Relaxed structures from a DFT study of Ag on Ta's site at the coherent twin boundary on (112) in Ta (Im-3m)

They can include metastable forms and reference structures, such as a clean host or a free molecule. Learned potentials proposed many of the starting structures, and made any amorphous part.

A guest at one site (AgTa155), relaxed in r2SCAN with the slip held:
156
Lattice="0 -9.348 0 8.5867 4.674 0 0 0 35.1495" pbc="T T T"
Ta 0.494 -7.011 0.658
Ta 3.354 -7.011 0.659
Ta 0.496 -2.337 0.657
Ta 3.357 -2.337 0.657
Ta 6.215 -2.337 0.66
Ta 6.219 2.337 0.661
Ta 2.407 -4.676 2.008
Ta 5.272 -4.677 2.012
Ta 8.135 -4.675 2.004
Ta 2.407 0.002 2.008
Ta 5.272 0.003 2.012
Ta 8.135 0.001 2.004
Ta 4.322 2.337 3.349
Ta 1.448 -7.011 3.363
Ta 1.456 -2.337 3.352
Ta 4.314 -2.337 3.359
Ta 7.174 -2.337 3.353
Ta 7.18 2.337 3.359
Ta 0.494 -4.675 4.712
Ta 3.355 -4.684 4.719
Ta 6.222 -4.677 4.713
Ta 0.494 0.001 4.712
Ta 3.355 0.01 4.719
Ta 6.222 0.003 4.713
Ta 2.404 -2.337 6.037
Ta 8.109 -2.337 6.02
Ta 2.418 -7.011 6.062
Ta 5.267 -2.337 6.063
Ta 5.236 2.337 6.06
Ta 8.125 2.337 6.072
Ta 1.447 -4.64 7.336
Ta 1.447 -0.034 7.336
Ta 4.292 -4.683 7.383
Ta 7.162 -4.693 7.359
Ta 4.292 0.009 7.383
Ta 7.162 0.019 7.359
Ag 0.589 -7.011 8.718
Ta 3.49 -7.011 8.805
Ta 0.591 -2.337 8.782
Ta 3.432 -2.337 8.755
Ta 6.279 -2.337 8.753
Ta 6.33 2.337 8.78
Ta 2.026 -4.679 10.114
Ta 4.88 -4.67 10.123
Ta 7.725 -4.668 10.118
Ta 2.026 0.005 10.114
Ta 4.88 -0.004 10.123
Ta 7.725 -0.006 10.118
Ta 0.014 -7.011 11.527
Ta 0 -2.337 11.517
Ta 2.861 -2.337 11.509
Ta 5.751 -2.337 11.503
Ta 5.725 2.337 11.528
Ta 2.886 -7.011 11.551
Ta 0.951 -4.68 12.805
Ta 3.82 -4.668 12.823
Ta 6.689 -4.667 12.829
Ta 0.951 0.006 12.805
Ta 3.82 -0.006 12.823
Ta 6.689 -0.007 12.829
Ta 1.919 -7.011 14.173
Ta 1.926 -2.337 14.169
Ta 4.788 -2.337 14.179
Ta 7.653 -2.337 14.192
Ta 4.794 2.337 14.185
Ta 7.65 2.337 14.178
Ta 0.023 -4.674 15.527
Ta 2.885 -4.671 15.525
Ta 5.748 -4.673 15.53
Ta 0.023 0 15.527
Ta 2.885 -0.003 15.525
Ta 5.748 -0.001 15.53
Ta 0.977 -7.011 16.874
Ta 3.84 -7.011 16.873
Ta 0.977 -2.337 16.874
Ta 3.835 -2.337 16.877
Ta 6.698 -2.337 16.882
Ta 6.702 2.337 16.875
Ta 1.928 -4.674 18.225
Ta 4.79 -4.673 18.23
Ta 7.652 -4.674 18.23
Ta 1.928 0 18.225
Ta 4.79 -0.001 18.23
Ta 7.652 0 18.23
Ta 0.016 -7.011 19.578
Ta 2.878 -7.011 19.574
Ta 0.013 -2.337 19.578
Ta 2.876 -2.337 19.578
Ta 5.739 -2.337 19.579
Ta 5.739 2.337 19.578
Ta 0.968 -4.673 20.926
Ta 3.83 -4.675 20.927
Ta 6.693 -4.674 20.928
Ta 0.968 -0.001 20.926
Ta 3.83 0.001 20.927
Ta 6.693 0 20.928
Ta 1.927 -7.011 22.276
Ta 1.927 -2.337 22.278
Ta 4.79 -2.337 22.278
Ta 7.653 -2.337 22.278
Ta 4.789 2.337 22.278
Ta 7.651 2.337 22.28
Ta 0.031 -4.674 23.632
Ta 2.893 -4.674 23.632
Ta 5.755 -4.674 23.633
Ta 0.031 0 23.632
Ta 2.893 0 23.632
Ta 5.755 0 23.633
Ta 0.982 -7.011 24.94
Ta 3.844 -7.011 24.94
Ta 0.982 -2.337 24.939
Ta 3.844 -2.337 24.939
Ta 6.706 -2.337 24.94
Ta 6.707 2.337 24.94
Ta 1.837 -4.675 26.342
Ta 4.699 -4.674 26.343
Ta 7.562 -4.674 26.342
Ta 1.837 0.001 26.342
Ta 4.699 0 26.343
Ta 7.562 0 26.342
Ta 0.403 -7.011 27.691
Ta 3.266 -7.011 27.691
Ta 0.404 -2.337 27.691
Ta 3.267 -2.337 27.692
Ta 6.128 -2.337 27.691
Ta 6.128 2.337 27.691
Ta 2.41 -4.674 29.094
Ta 5.272 -4.674 29.095
Ta 8.135 -4.674 29.095
Ta 2.41 0 29.094
Ta 5.272 0 29.095
Ta 8.135 0 29.095
Ta 1.46 -7.011 30.401
Ta 1.46 -2.337 30.402
Ta 4.323 -2.337 30.403
Ta 7.185 -2.337 30.402
Ta 4.322 2.337 30.401
Ta 7.184 2.337 30.401
Ta 0.495 -4.674 31.756
Ta 3.358 -4.674 31.757
Ta 6.22 -4.674 31.757
Ta 0.495 0 31.756
Ta 3.358 0 31.757
Ta 6.22 0 31.757
Ta 2.4 -7.011 33.107
Ta 2.4 -2.337 33.107
Ta 5.261 -2.337 33.109
Ta 8.124 -2.337 33.106
Ta 5.262 2.337 33.107
Ta 8.123 2.337 33.105
Ta 1.445 -4.674 34.456
Ta 4.307 -4.674 34.456
Ta 7.168 -4.674 34.455
Ta 1.445 0 34.456
Ta 4.307 0 34.456
Ta 7.168 0 34.455

A guest at one site (AgTa155), relaxed in r2SCAN with the slip held:
156
Lattice="0 -9.348 0 8.5867 4.674 0 0 0 35.1495" pbc="T T T"
Ta 0.495 -7.007 0.648
Ta 0.495 -2.341 0.648
Ta 3.354 -7.009 0.654
Ta 3.354 -2.339 0.654
Ta 6.218 -2.334 0.661
Ta 6.218 2.334 0.661
Ta 2.407 -4.674 1.996
Ta 5.262 -4.674 2.009
Ta 8.124 -4.674 1.983
Ta 2.403 0 2.014
Ta 5.278 0 1.999
Ta 8.132 0 2.013
Ta 1.452 -7.006 3.355
Ta 1.452 -2.342 3.355
Ta 4.313 -2.33 3.367
Ta 7.186 -2.344 3.367
Ta 4.313 2.33 3.367
Ta 7.186 2.344 3.367
Ta 0.487 0 4.615
Ta 0.503 -4.674 4.716
Ta 3.376 -4.674 4.693
Ta 6.243 -4.674 4.718
Ta 3.367 0 4.687
Ta 6.195 0 4.705
Ta 2.42 -6.966 6.027
Ta 2.42 -2.382 6.027
Ta 8.121 -2.331 6.042
Ta 8.121 2.331 6.042
Ta 5.264 -2.344 6.068
Ta 5.264 2.344 6.068
Ag 1.47 0 7.31
Ta 1.441 -4.674 7.37
Ta 4.297 -4.674 7.364
Ta 7.161 -4.674 7.383
Ta 4.346 0 7.364
Ta 7.182 0 7.364
Ta 0.574 -6.987 8.769
Ta 3.448 -7.006 8.781
Ta 0.574 -2.361 8.769
Ta 3.448 -2.342 8.781
Ta 6.315 -2.343 8.766
Ta 6.315 2.343 8.766
Ta 2.014 -4.674 10.116
Ta 4.872 -4.674 10.128
Ta 1.984 0 10.141
Ta 4.875 0 10.091
Ta 7.759 0 10.111
Ta 7.689 -4.674 10.165
Ta 0.004 -7.016 11.511
Ta 2.859 -7.027 11.513
Ta 0.004 -2.332 11.511
Ta 2.859 -2.321 11.513
Ta 5.722 -2.338 11.52
Ta 5.722 2.338 11.52
Ta 0.951 -4.674 12.827
Ta 3.812 -4.674 12.83
Ta 6.671 -4.674 12.843
Ta 0.962 0 12.821
Ta 3.831 0 12.81
Ta 6.688 0 12.826
Ta 1.929 -7.011 14.179
Ta 1.929 -2.337 14.179
Ta 4.788 -2.336 14.182
Ta 7.652 -2.334 14.179
Ta 4.788 2.336 14.182
Ta 7.652 2.334 14.179
Ta 0.021 -4.674 15.534
Ta 2.886 -4.674 15.536
Ta 5.749 -4.674 15.531
Ta 0.027 0 15.526
Ta 2.889 0 15.53
Ta 5.747 0 15.531
Ta 0.98 -7.012 16.879
Ta 3.841 -7.012 16.882
Ta 0.98 -2.336 16.879
Ta 3.841 -2.336 16.882
Ta 6.704 -2.337 16.882
Ta 6.704 2.337 16.882
Ta 1.93 -4.674 18.228
Ta 4.794 -4.674 18.229
Ta 7.655 -4.674 18.231
Ta 1.93 0 18.228
Ta 4.792 0 18.232
Ta 7.654 0 18.233
Ta 0.017 -7.011 19.58
Ta 2.88 -7.011 19.58
Ta 0.017 -2.337 19.58
Ta 2.88 -2.337 19.58
Ta 5.743 -2.336 19.58
Ta 5.743 2.336 19.58
Ta 0.973 -4.674 20.929
Ta 3.834 -4.674 20.93
Ta 6.697 -4.674 20.929
Ta 0.972 0 20.929
Ta 3.835 0 20.932
Ta 6.697 0 20.931
Ta 1.931 -7.011 22.279
Ta 1.931 -2.337 22.279
Ta 4.793 -2.337 22.28
Ta 7.655 -2.337 22.28
Ta 4.793 2.337 22.28
Ta 7.655 2.337 22.28
Ta 0.033 -4.674 23.633
Ta 2.895 -4.674 23.633
Ta 5.758 -4.674 23.634
Ta 0.034 0 23.634
Ta 2.896 0 23.633
Ta 5.758 0 23.635
Ta 0.984 -7.011 24.941
Ta 3.847 -7.011 24.941
Ta 0.984 -2.337 24.941
Ta 3.847 -2.337 24.941
Ta 6.708 -2.338 24.942
Ta 6.708 2.338 24.942
Ta 1.837 -4.674 26.344
Ta 4.7 -4.674 26.344
Ta 7.563 -4.674 26.344
Ta 1.837 0 26.341
Ta 4.699 0 26.345
Ta 7.56 0 26.343
Ta 0.403 -7.011 27.692
Ta 3.264 -7.011 27.691
Ta 0.403 -2.337 27.692
Ta 3.264 -2.337 27.691
Ta 6.126 -2.337 27.692
Ta 6.126 2.337 27.692
Ta 2.407 -4.674 29.095
Ta 5.271 -4.674 29.096
Ta 8.131 -4.674 29.096
Ta 2.407 0 29.092
Ta 5.27 0 29.095
Ta 8.133 0 29.093
Ta 1.456 -7.011 30.401
Ta 1.456 -2.337 30.401
Ta 4.319 -2.336 30.403
Ta 7.181 -2.337 30.403
Ta 4.319 2.336 30.403
Ta 7.181 2.337 30.403
Ta 0.491 -4.674 31.754
Ta 3.355 -4.674 31.755
Ta 6.217 -4.674 31.76
Ta 0.493 0 31.752
Ta 3.355 0 31.758
Ta 6.215 0 31.756
Ta 2.393 -7.01 33.102
Ta 2.393 -2.338 33.102
Ta 5.256 -2.336 33.106
Ta 8.118 -2.337 33.104
Ta 5.256 2.336 33.106
Ta 8.118 2.337 33.104
Ta 1.442 -4.674 34.452
Ta 4.304 -4.674 34.454
Ta 7.163 -4.674 34.46
Ta 1.443 0 34.454
Ta 4.303 0 34.463
Ta 7.162 0 34.46

A guest at one site (AgTa155), relaxed in r2SCAN with the slip held:
156
Lattice="0 -9.348 0 8.5867 4.674 0 0 0 35.1495" pbc="T T T"
Ta 0.494 -7.011 0.648
Ta 6.225 2.337 0.646
Ta 3.354 -7.011 0.665
Ta 0.496 -2.337 0.66
Ta 3.358 -2.337 0.655
Ta 6.216 -2.337 0.665
Ta 2.405 -4.672 2.014
Ta 5.265 -4.684 2.019
Ta 8.136 -4.669 2.01
Ta 2.405 -0.002 2.014
Ta 5.265 0.01 2.019
Ta 8.136 -0.005 2.01
Ta 1.443 -7.011 3.307
Ta 4.321 -2.337 3.344
Ta 4.321 2.337 3.34
Ta 7.149 2.337 3.342
Ta 1.447 -2.337 3.367
Ta 7.192 -2.337 3.369
Ta 0.483 -4.665 4.69
Ta 6.221 -4.674 4.712
Ta 3.376 -4.638 4.685
Ta 0.483 -0.009 4.69
Ta 3.376 -0.036 4.685
Ta 6.221 0 4.712
Ag 2.401 -7.011 6.055
Ta 2.393 -2.337 6.055
Ta 5.241 -2.337 6.058
Ta 8.074 -2.337 6.056
Ta 5.293 2.337 6.054
Ta 8.127 2.337 6.05
Ta 4.296 -4.683 7.378
Ta 7.16 -4.674 7.363
Ta 1.417 -4.628 7.366
Ta 1.417 -0.046 7.366
Ta 4.296 0.009 7.378
Ta 7.16 0 7.363
Ta 0.58 -7.011 8.769
Ta 3.456 -7.011 8.817
Ta 0.572 -2.337 8.783
Ta 3.447 -2.337 8.756
Ta 6.345 -2.337 8.77
Ta 6.287 2.337 8.756
Ta 2.026 -4.683 10.103
Ta 4.886 -4.667 10.102
Ta 7.75 -4.679 10.113
Ta 2.026 0.009 10.103
Ta 4.886 -0.007 10.102
Ta 7.75 0.005 10.113
Ta 0.019 -7.011 11.506
Ta 2.88 -7.011 11.529
Ta 0.013 -2.337 11.53
Ta 2.873 -2.337 11.512
Ta 5.739 -2.337 11.514
Ta 5.737 2.337 11.514
Ta 0.968 -4.675 12.825
Ta 3.833 -4.671 12.824
Ta 6.691 -4.672 12.827
Ta 0.968 0.001 12.825
Ta 3.833 -0.003 12.824
Ta 6.691 -0.002 12.827
Ta 1.932 -7.011 14.177
Ta 1.931 -2.337 14.18
Ta 4.794 -2.337 14.179
Ta 7.657 -2.337 14.178
Ta 4.793 2.337 14.18
Ta 7.653 2.337 14.178
Ta 0.023 -4.674 15.531
Ta 2.886 -4.673 15.529
Ta 5.748 -4.672 15.53
Ta 0.023 0 15.531
Ta 2.886 -0.001 15.529
Ta 5.748 -0.002 15.53
Ta 0.977 -7.011 16.878
Ta 3.838 -7.011 16.879
Ta 0.977 -2.337 16.879
Ta 3.839 -2.337 16.877
Ta 6.703 -2.337 16.879
Ta 6.7 2.337 16.878
Ta 1.924 -4.674 18.228
Ta 4.787 -4.674 18.228
Ta 7.649 -4.675 18.229
Ta 1.924 0 18.228
Ta 4.787 0 18.228
Ta 7.649 0.001 18.229
Ta 0.009 -7.011 19.578
Ta 2.871 -7.011 19.58
Ta 0.01 -2.337 19.579
Ta 2.872 -2.337 19.579
Ta 5.734 -2.337 19.579
Ta 5.734 2.337 19.58
Ta 0.964 -4.674 20.929
Ta 3.826 -4.674 20.929
Ta 6.688 -4.674 20.929
Ta 0.964 0 20.929
Ta 3.826 0 20.929
Ta 6.688 0 20.929
Ta 1.923 -7.011 22.278
Ta 1.922 -2.337 22.278
Ta 4.785 -2.337 22.278
Ta 7.647 -2.337 22.279
Ta 4.785 2.337 22.279
Ta 7.646 2.337 22.278
Ta 0.025 -4.674 23.633
Ta 2.888 -4.674 23.633
Ta 5.75 -4.674 23.633
Ta 0.025 0 23.633
Ta 2.888 0 23.633
Ta 5.75 0 23.633
Ta 0.976 -7.011 24.94
Ta 3.839 -7.011 24.941
Ta 0.978 -2.337 24.941
Ta 3.84 -2.337 24.94
Ta 6.701 -2.337 24.94
Ta 6.702 2.337 24.941
Ta 1.834 -4.674 26.343
Ta 4.696 -4.674 26.344
Ta 7.559 -4.674 26.344
Ta 1.834 0 26.343
Ta 4.696 0 26.344
Ta 7.559 0 26.344
Ta 0.406 -7.011 27.692
Ta 3.268 -7.011 27.693
Ta 0.406 -2.337 27.692
Ta 3.268 -2.337 27.692
Ta 6.13 -2.337 27.693
Ta 6.131 2.337 27.692
Ta 2.415 -4.674 29.095
Ta 5.277 -4.675 29.095
Ta 8.139 -4.674 29.096
Ta 2.415 0 29.095
Ta 5.277 0.001 29.095
Ta 8.139 0 29.096
Ta 1.465 -7.011 30.401
Ta 1.464 -2.337 30.402
Ta 4.328 -2.337 30.402
Ta 7.189 -2.337 30.404
Ta 4.328 2.337 30.404
Ta 7.189 2.337 30.402
Ta 0.5 -4.674 31.755
Ta 3.362 -4.674 31.756
Ta 6.224 -4.674 31.756
Ta 0.5 0 31.755
Ta 3.362 0 31.756
Ta 6.224 0 31.756
Ta 2.402 -7.011 33.109
Ta 2.405 -2.337 33.107
Ta 5.264 -2.337 33.106
Ta 8.124 -2.337 33.108
Ta 5.263 2.337 33.109
Ta 8.125 2.337 33.109
Ta 1.447 -4.673 34.456
Ta 4.307 -4.673 34.456
Ta 7.171 -4.675 34.46
Ta 1.447 -0.001 34.456
Ta 4.307 -0.001 34.456
Ta 7.171 0.002 34.46

A guest at one site (AgTa155), relaxed in r2SCAN with the slip held:
156
Lattice="0 -9.348 0 8.5867 4.674 0 0 0 35.1495" pbc="T T T"
Ta 0.483 -7.003 0.647
Ta 3.374 -6.974 0.635
Ta 3.374 -2.374 0.635
Ta 0.483 -2.345 0.647
Ta 6.219 -2.34 0.665
Ta 6.219 2.34 0.665
Ta 2.407 -4.674 2.005
Ta 5.254 -4.674 2.005
Ta 8.086 -4.674 2.005
Ag 2.406 0 2.001
Ta 5.318 0 1.998
Ta 8.149 0 2.005
Ta 7.181 -2.337 3.346
Ta 7.181 2.337 3.346
Ta 1.435 -6.976 3.372
Ta 1.435 -2.372 3.372
Ta 4.327 -2.344 3.361
Ta 4.327 2.344 3.361
Ta 0.49 -4.674 4.711
Ta 3.362 -4.674 4.692
Ta 6.246 -4.674 4.709
Ta 0.492 0 4.714
Ta 3.376 0 4.743
Ta 6.211 0 4.689
Ta 2.401 -7.013 6.043
Ta 2.401 -2.335 6.043
Ta 5.256 -2.336 6.044
Ta 8.124 -2.345 6.045
Ta 5.256 2.336 6.044
Ta 8.124 2.345 6.045
Ta 1.451 0 7.349
Ta 1.443 -4.674 7.366
Ta 4.305 -4.674 7.356
Ta 7.16 -4.674 7.37
Ta 4.309 0 7.37
Ta 7.173 0 7.355
Ta 0.587 -7.013 8.763
Ta 3.446 -7.012 8.764
Ta 0.587 -2.335 8.763
Ta 3.446 -2.336 8.764
Ta 6.31 -2.338 8.76
Ta 6.31 2.338 8.76
Ta 2.018 -4.674 10.117
Ta 4.881 -4.674 10.109
Ta 7.741 -4.674 10.113
Ta 2.015 0 10.106
Ta 4.883 0 10.117
Ta 7.743 0 10.108
Ta 0.011 -7.01 11.515
Ta 2.873 -7.013 11.516
Ta 0.011 -2.338 11.515
Ta 2.873 -2.335 11.516
Ta 5.735 -2.339 11.517
Ta 5.735 2.339 11.517
Ta 0.962 -4.674 12.823
Ta 3.825 -4.674 12.823
Ta 6.687 -4.674 12.825
Ta 0.964 0 12.822
Ta 3.826 0 12.825
Ta 6.687 0 12.821
Ta 1.928 -7.011 14.178
Ta 1.928 -2.337 14.178
Ta 4.79 -2.337 14.178
Ta 7.652 -2.337 14.178
Ta 4.79 2.337 14.178
Ta 7.652 2.337 14.178
Ta 0.023 -4.674 15.528
Ta 2.885 -4.674 15.529
Ta 5.748 -4.674 15.529
Ta 0.023 0 15.528
Ta 2.886 0 15.529
Ta 5.748 0 15.529
Ta 0.978 -7.011 16.878
Ta 3.84 -7.011 16.879
Ta 0.978 -2.337 16.878
Ta 3.84 -2.337 16.879
Ta 6.702 -2.337 16.878
Ta 6.702 2.337 16.878
Ta 1.926 -4.674 18.229
Ta 4.788 -4.674 18.229
Ta 7.651 -4.674 18.229
Ta 1.926 0 18.229
Ta 4.789 0 18.229
Ta 7.651 0 18.228
Ta 0.013 -7.011 19.58
Ta 2.875 -7.011 19.58
Ta 0.013 -2.337 19.58
Ta 2.875 -2.337 19.58
Ta 5.737 -2.337 19.58
Ta 5.737 2.337 19.58
Ta 0.968 -4.674 20.929
Ta 3.83 -4.674 20.929
Ta 6.692 -4.674 20.929
Ta 0.968 0 20.93
Ta 3.83 0 20.93
Ta 6.692 0 20.929
Ta 1.926 -7.01 22.28
Ta 1.926 -2.338 22.28
Ta 4.788 -2.337 22.28
Ta 7.65 -2.337 22.28
Ta 4.788 2.337 22.28
Ta 7.65 2.337 22.28
Ta 0.029 -4.674 23.635
Ta 2.891 -4.674 23.635
Ta 5.753 -4.674 23.634
Ta 0.028 0 23.636
Ta 2.891 0 23.635
Ta 5.754 0 23.634
Ta 0.98 -7.011 24.943
Ta 3.843 -7.011 24.942
Ta 0.98 -2.337 24.943
Ta 3.843 -2.337 24.942
Ta 6.704 -2.337 24.942
Ta 6.704 2.337 24.942
Ta 1.833 -4.674 26.347
Ta 4.695 -4.674 26.345
Ta 7.558 -4.674 26.348
Ta 1.836 0 26.346
Ta 4.697 0 26.345
Ta 7.558 0 26.345
Ta 0.404 -7.012 27.694
Ta 3.264 -7.011 27.694
Ta 0.404 -2.336 27.694
Ta 3.264 -2.337 27.694
Ta 6.127 -2.337 27.692
Ta 6.127 2.337 27.692
Ta 2.411 -4.674 29.099
Ta 5.273 -4.674 29.095
Ta 8.134 -4.674 29.102
Ta 2.41 0 29.1
Ta 5.271 0 29.099
Ta 8.135 0 29.1
Ta 1.461 -7.01 30.405
Ta 1.461 -2.338 30.405
Ta 4.322 -2.338 30.405
Ta 7.185 -2.336 30.407
Ta 4.322 2.338 30.405
Ta 7.185 2.336 30.407
Ta 6.225 0 31.748
Ta 0.495 -4.674 31.763
Ta 3.356 -4.674 31.758
Ta 6.215 -4.674 31.763
Ta 0.493 0 31.753
Ta 3.355 0 31.767
Ta 2.393 -7.011 33.119
Ta 2.393 -2.337 33.119
Ta 5.256 -2.328 33.119
Ta 8.125 -2.341 33.115
Ta 5.256 2.328 33.119
Ta 8.125 2.341 33.115
Ta 4.311 -4.674 34.446
Ta 1.431 0 34.414
Ta 4.316 0 34.444
Ta 7.139 0 34.45
Ta 1.44 -4.674 34.47
Ta 7.182 -4.674 34.466

A guest at one site (AgTa155), relaxed in r2SCAN with the slip held:
156
Lattice="0 -9.348 0 8.5867 4.674 0 0 0 35.1495" pbc="T T T"
Ag 0.495 -7.011 0.655
Ta 3.404 -7.011 0.654
Ta 0.495 -2.337 0.655
Ta 3.342 -2.337 0.653
Ta 6.173 -2.337 0.655
Ta 6.236 2.337 0.656
Ta 2.42 -4.664 2.008
Ta 5.272 -4.676 1.994
Ta 8.115 -4.712 2.025
Ta 2.42 -0.01 2.008
Ta 5.272 0.002 1.994
Ta 8.115 0.038 2.025
Ta 1.46 -2.337 3.34
Ta 4.306 2.337 3.344
Ta 1.466 -7.011 3.394
Ta 4.344 -2.337 3.359
Ta 7.171 -2.337 3.361
Ta 7.175 2.337 3.364
Ta 0.503 -4.675 4.69
Ta 3.358 -4.676 4.692
Ta 6.227 -4.665 4.689
Ta 0.503 0.001 4.69
Ta 3.358 0.002 4.692
Ta 6.227 -0.009 4.689
Ta 2.395 -2.337 6.049
Ta 8.123 -2.337 6.044
Ta 5.262 2.337 6.05
Ta 2.401 -7.011 6.059
Ta 5.252 -2.337 6.062
Ta 8.121 2.337 6.056
Ta 1.445 -4.673 7.363
Ta 4.307 -4.672 7.359
Ta 7.171 -4.673 7.361
Ta 1.445 -0.001 7.363
Ta 4.307 -0.002 7.359
Ta 7.171 -0.001 7.361
Ta 0.588 -7.011 8.761
Ta 3.451 -7.011 8.763
Ta 0.585 -2.337 8.763
Ta 3.449 -2.337 8.76
Ta 6.313 -2.337 8.762
Ta 6.313 2.337 8.766
Ta 2.018 -4.674 10.115
Ta 4.88 -4.674 10.113
Ta 7.742 -4.673 10.113
Ta 2.018 0 10.115
Ta 4.88 0 10.113
Ta 7.742 -0.001 10.113
Ta 0.013 -7.011 11.515
Ta 2.874 -7.011 11.516
Ta 0.011 -2.337 11.515
Ta 2.874 -2.337 11.516
Ta 5.736 -2.337 11.516
Ta 5.735 2.337 11.514
Ta 0.962 -4.675 12.824
Ta 3.823 -4.673 12.823
Ta 6.686 -4.674 12.824
Ta 0.962 0.001 12.824
Ta 3.823 -0.001 12.823
Ta 6.686 0 12.824
Ta 1.927 -7.011 14.178
Ta 1.927 -2.337 14.178
Ta 4.789 -2.337 14.179
Ta 7.651 -2.337 14.178
Ta 4.789 2.337 14.178
Ta 7.651 2.337 14.178
Ta 0.023 -4.674 15.529
Ta 2.885 -4.674 15.529
Ta 5.747 -4.674 15.529
Ta 0.023 0 15.529
Ta 2.885 0 15.529
Ta 5.747 0 15.529
Ta 0.978 -7.011 16.878
Ta 3.84 -7.011 16.879
Ta 0.977 -2.337 16.879
Ta 3.84 -2.337 16.879
Ta 6.702 -2.337 16.878
Ta 6.702 2.337 16.878
Ta 1.926 -4.674 18.23
Ta 4.789 -4.674 18.229
Ta 7.651 -4.674 18.229
Ta 1.926 0 18.23
Ta 4.789 0 18.229
Ta 7.651 0 18.229
Ta 0.013 -7.011 19.58
Ta 2.875 -7.011 19.58
Ta 0.014 -2.337 19.58
Ta 2.876 -2.337 19.581
Ta 5.738 -2.337 19.58
Ta 5.737 2.337 19.58
Ta 0.968 -4.674 20.93
Ta 3.831 -4.674 20.93
Ta 6.693 -4.674 20.93
Ta 0.968 0 20.93
Ta 3.831 0 20.93
Ta 6.693 0 20.93
Ta 1.926 -7.011 22.28
Ta 1.926 -2.337 22.28
Ta 4.789 -2.337 22.281
Ta 7.651 -2.337 22.28
Ta 4.789 2.337 22.28
Ta 7.651 2.337 22.28
Ta 0.029 -4.675 23.635
Ta 2.892 -4.674 23.635
Ta 5.754 -4.675 23.636
Ta 0.029 0.001 23.635
Ta 2.892 0 23.635
Ta 5.754 0.001 23.636
Ta 0.978 -7.011 24.944
Ta 3.841 -7.011 24.943
Ta 0.98 -2.337 24.944
Ta 3.842 -2.337 24.945
Ta 6.703 -2.337 24.943
Ta 6.704 2.337 24.943
Ta 1.835 -4.674 26.346
Ta 4.697 -4.674 26.346
Ta 7.559 -4.674 26.344
Ta 1.835 0.001 26.346
Ta 4.697 0 26.346
Ta 7.559 0 26.344
Ta 0.403 -7.011 27.697
Ta 3.265 -7.011 27.696
Ta 0.406 -2.337 27.696
Ta 3.265 -2.337 27.693
Ta 6.126 -2.337 27.696
Ta 6.128 2.337 27.698
Ta 2.406 -4.675 29.098
Ta 5.27 -4.676 29.1
Ta 8.133 -4.675 29.096
Ta 2.406 0.001 29.098
Ta 5.27 0.002 29.1
Ta 8.133 0.001 29.096
Ta 1.455 -7.011 30.414
Ta 1.456 -2.337 30.402
Ta 4.315 -2.337 30.409
Ta 7.177 -2.337 30.4
Ta 4.326 2.337 30.397
Ta 7.182 2.337 30.409
Ta 0.487 -4.675 31.768
Ta 3.351 -4.683 31.769
Ta 6.219 -4.672 31.767
Ta 0.487 0.001 31.768
Ta 3.351 0.009 31.769
Ta 6.219 -0.002 31.767
Ta 2.406 -7.011 33.098
Ta 2.403 -2.337 33.094
Ta 5.272 -2.337 33.115
Ta 8.111 -2.337 33.065
Ta 5.233 2.337 33.1
Ta 8.118 2.337 33.118
Ta 1.463 -4.636 34.434
Ta 1.463 -0.038 34.434
Ta 4.306 -4.672 34.465
Ta 7.157 -4.684 34.45
Ta 4.306 -0.002 34.465
Ta 7.157 0.01 34.45
